Relaxed structures from a DFT study of an adlayer of HCOO on Ni(111)

They can include metastable forms and reference structures, such as a clean host or a free molecule. Learned potentials proposed many of the starting structures, and made any amorphous part.

A slab (C10H10Ni64O20, net moment 44.3 μB), relaxed in rev-vdW-DF2 with the first 32 atoms held:
104
Lattice="9.8909 0 0 -4.9455 8.5658 0 0 0 22.5" pbc="T T F"
Ni 0 0 6
Ni 2.473 0 6
Ni 4.946 0 6
Ni 7.418 0 6
Ni -1.236 2.141 6
Ni 1.236 2.141 6
Ni 3.709 2.141 6
Ni 6.182 2.141 6
Ni -2.473 4.283 6
Ni 0 4.283 6
Ni 2.473 4.283 6
Ni 4.946 4.283 6
Ni -3.709 6.424 6
Ni -1.236 6.424 6
Ni 1.236 6.424 6
Ni 3.709 6.424 6
Ni 0 1.428 8.019
Ni 2.473 1.428 8.019
Ni 4.946 1.428 8.019
Ni 7.418 1.428 8.019
Ni -1.236 3.569 8.019
Ni 1.236 3.569 8.019
Ni 3.709 3.569 8.019
Ni 6.182 3.569 8.019
Ni -2.473 5.71 8.019
Ni 0 5.71 8.019
Ni 2.473 5.71 8.019
Ni 4.946 5.71 8.019
Ni -3.709 7.852 8.019
Ni -1.236 7.852 8.019
Ni 1.236 7.852 8.019
Ni 3.709 7.852 8.019
Ni 1.219 0.699 10.015
Ni 3.709 0.717 9.996
Ni 6.21 0.701 10.044
Ni 2.478 2.841 9.991
Ni -0.031 2.854 10.03
Ni -1.239 4.992 9.992
Ni 1.241 4.999 9.983
Ni 3.738 5.012 10.037
Ni -2.498 7.132 10.042
Ni -0.001 7.126 9.995
Ni 7.427 2.812 10.051
Ni 4.974 2.858 10.061
Ni 6.172 5.009 10.063
Ni 2.523 7.153 10.051
Ni 8.691 0.726 10.19
Ni 4.973 7.154 10.18
Ni 1.242 2.148 11.916
Ni 2.459 4.252 11.915
Ni 7.428 4.253 11.922
Ni -0.04 8.522 11.942
Ni 2.455 0.027 11.971
Ni 3.672 2.129 12.008
Ni 0.029 4.327 11.988
Ni -1.223 6.407 11.97
Ni 1.197 6.404 11.956
Ni 6.128 2.073 12.112
Ni 4.959 4.214 12.107
Ni 3.708 6.445 12.147
Ni 2.51 8.476 12.123
Ni -3.626 6.439 12.295
Ni -1.239 2.162 12.411
Ni -4.841 8.506 12.802
O 0.338 1.779 13.535
O 4.894 5.655 13.482
O 2.19 6.96 13.513
O 7.213 1.208 13.558
O 4.689 2.763 13.586
O -1.958 3.604 13.605
O -2.103 6.319 13.649
O 2.662 0.434 13.817
O 2.459 4.203 13.785
O -0.119 8.463 13.823
O 0.275 4.626 13.883
C 3.75 0.178 14.419
C 1.398 4.434 14.429
H 6.492 4.543 14.573
O 4.954 7.994 14.709
C 7.338 3.882 14.763
C 0.735 2.078 14.863
H 1.829 2.106 14.938
C 4.526 2.84 14.942
C 4.865 5.711 14.902
C -1.622 6.334 14.915
C 2.154 7.094 14.875
C 7.234 1.139 14.959
H -0.525 6.354 14.96
H 3.061 7.594 15.229
H 8.266 1.152 15.33
H 5.867 5.923 15.314
H 3.741 0.187 15.517
O 3.556 2.45 15.541
H 5.375 3.286 15.468
H 1.463 4.45 15.526
O 6.244 1.1 15.631
O 3.893 5.445 15.551
O 1.251 6.713 15.574
O -0.058 2.271 15.73
O 7.633 3.486 15.86
O -2.323 6.32 15.903
C -4.461 8.151 15.948
O 1.493 0.143 16.316
H 4.748 7.67 16.691
